Relaxed surfaces of VCr2C2 (Cmcm)

Miller indices refer to the conventional cell with roughly a = 2.8 Å, b = 9.2 Å, c = 6.9 Å. A slab's termination, or an adsorbate's site, needn't be the most stable one. Unless it was free, the lattice is the bulk crystal's, which may come from another functional.

A (130) slab (24 C, 24 Cr and 12 V atoms), relaxed in PBEsol:
60
Lattice="6.1944 0 0 0 7.0192 0 0 0 26.0343" pbc="T T F"
C 4.04 1.755 7.455
V 6.007 1.755 7.502
C 0.444 3.568 7.671
C 0.444 6.961 7.671
Cr 2.334 0.486 7.904
Cr 2.334 3.024 7.904
Cr 4.733 4.029 8.138
C 3.056 5.264 8.095
Cr 4.733 6.5 8.138
V 1.052 5.264 8.398
C 2.053 1.755 9.375
V 4.128 1.755 9.452
Cr 0.438 0.49 9.762
Cr 0.438 3.02 9.762
C 4.735 3.543 9.929
C 4.735 6.986 9.929
Cr 2.815 4.043 10.099
Cr 2.815 6.486 10.099
C 1.165 5.264 10.408
V 5.379 5.264 10.535
C 0.174 1.755 11.418
V 2.187 1.755 11.391
Cr 4.697 0.499 11.828
Cr 4.697 3.011 11.828
C 2.812 3.522 11.981
C 2.812 7.007 11.981
Cr 0.925 4.021 12.153
Cr 0.925 6.507 12.153
C 5.449 5.264 12.531
V 3.455 5.264 12.617
V 0.271 1.755 13.417
C 4.471 1.755 13.504
Cr 2.801 0.512 13.881
Cr 2.801 2.998 13.881
C 0.914 0.012 14.053
C 0.914 3.497 14.053
Cr 5.223 4.008 14.207
Cr 5.223 6.52 14.207
V 1.539 5.264 14.643
C 3.552 5.264 14.616
V 4.541 1.755 15.499
C 2.561 1.755 15.627
Cr 0.911 0.533 15.936
Cr 0.911 2.976 15.936
C 5.186 0.033 16.105
C 5.186 3.477 16.105
Cr 3.287 3.999 16.273
Cr 3.287 6.53 16.273
V 5.792 5.264 16.582
C 1.673 5.264 16.659
V 2.674 1.755 17.636
Cr 5.187 0.519 17.896
C 0.67 1.755 17.939
Cr 5.187 2.991 17.896
Cr 1.392 3.995 18.131
Cr 1.392 6.534 18.131
C 3.282 0.058 18.363
C 3.282 3.451 18.363
V 3.914 5.264 18.532
C 5.88 5.264 18.579

A (001) slab (8 C, 8 Cr and 4 V atoms), relaxed in PBEsol with the first 7 atoms held:
20
Lattice="2.8113 0 0 1.4056 4.5374 0 0 0 27.3466" pbc="T T F"
C 0 0 11.293
Cr 2.811 3.256 11.796
V 2.811 0.865 13.047
C 1.406 2.279 13.047
Cr 2.811 3.256 14.299
C 0 0 14.802
Cr 1.406 1.281 15.305
Cr 2.811 3.16 7.563
C 1.406 4.459 7.573
Cr 1.406 1.117 8.282
C 2.811 2.211 9.449
V 1.406 3.656 9.533
Cr 1.406 1.238 10.719
C 2.811 2.275 16.483
V 1.406 3.711 16.589
Cr 1.406 1.357 17.805
C 2.811 0.108 18.332
Cr 2.811 3.374 18.896
C 1.406 2.258 19.753
V 2.811 0.988 20.028

A (011) slab (16 C, 16 Cr and 8 V atoms), relaxed in PBEsol with the first 16 atoms held:
40
Lattice="2.8113 0 0 0 11.4727 0 0 0 25.2514" pbc="T T F"
Cr 0 7.299 10.852
C 1.406 0.007 11.231
C 0 2.884 11.238
C 1.406 5.76 11.244
C 1.406 8.62 11.238
Cr 0 9.941 11.624
V 0 1.126 12.096
Cr 1.406 3.589 12.419
Cr 0 5.767 12.832
V 1.406 8.231 13.155
Cr 1.406 10.888 13.628
C 0 0.737 14.014
C 0 3.597 14.007
C 1.406 6.473 14.014
C 0 9.349 14.02
Cr 1.406 2.057 14.4
Cr 0 10.291 7.337
V 1.406 1.054 7.624
Cr 1.406 3.729 8.276
C 0 5.009 8.285
C 0 2.148 8.42
C 1.406 10.774 8.434
Cr 1.406 6.311 8.813
C 0 7.719 8.815
V 1.406 8.97 9.286
Cr 0 0.029 9.646
Cr 1.406 2.222 10.061
V 0 4.641 10.353
V 1.406 4.716 14.898
Cr 0 7.135 15.19
Cr 1.406 9.328 15.605
V 0 0.387 15.965
C 1.406 1.638 16.436
Cr 0 3.046 16.439
C 1.406 7.208 16.831
C 0 10.055 16.817
C 1.406 4.347 16.966
Cr 0 5.627 16.975
V 0 8.303 17.627
Cr 1.406 10.538 17.914

A (131) slab (24 C, 24 Cr and 12 V atoms), relaxed in PBEsol with the first 22 atoms held:
60
Lattice="6.1944 0 0 1.9138 7.315 0 0 0 25.7919" pbc="T T F"
Cr 2.838 1.487 10.608
V 4.1 6.266 11.232
C 1.166 2.586 11.31
Cr 2.838 3.889 11.313
C 4.734 4.416 11.303
Cr 6.629 4.943 11.294
C 2.107 6.247 11.296
V 5.367 2.567 11.374
Cr 4.715 0.031 11.998
C 2.82 0.469 12.291
Cr 0.925 0.907 12.584
V 2.186 5.686 13.208
C 5.446 2.006 13.286
Cr 0.925 3.31 13.289
C 2.82 3.837 13.279
Cr 4.715 4.364 13.269
C 6.388 5.668 13.272
V 3.454 1.987 13.35
Cr 4.715 6.766 13.974
C 2.82 7.204 14.267
Cr 5.205 0.328 14.56
V 6.467 5.107 15.184
C 2.333 5.468 7.133
C 4.921 4.161 7.315
V 3.084 3.7 7.415
C 5.962 7.162 7.383
Cr 6.563 5.189 7.508
Cr 4.203 6.079 7.52
V 7.987 7.313 7.485
C 0.537 1.719 8.092
Cr 2.363 1.116 8.169
Cr 4.863 2.041 8.634
C 3.087 3.107 9.28
C 6.665 4.955 9.34
Cr 2.367 5.478 9.289
C 3.977 6.848 9.321
V 1.085 3.102 9.378
Cr 4.737 4.399 9.375
V 6.046 6.818 9.374
Cr 0.44 0.611 10.002
C 4.752 1.086 10.298
Cr 2.835 3.763 15.221
C 4.46 5.009 15.22
V 1.499 1.398 15.335
C 3.541 1.598 15.298
Cr 5.225 2.747 15.269
C 0.923 3.269 15.263
Cr 2.822 6.134 15.899
C 7.077 6.68 16.241
Cr 5.216 7.277 16.658
Cr 3.363 2.273 17.116
Cr 0.949 3.238 17.132
V 5.865 0.916 17.241
V 4.622 4.533 17.169
C 1.645 1.142 17.389
C 5.248 2.729 17.443
C 2.591 4.469 17.53
Cr 7.021 5.591 17.723
Cr 3.345 6.423 18.03
C 5.257 6.085 18.246
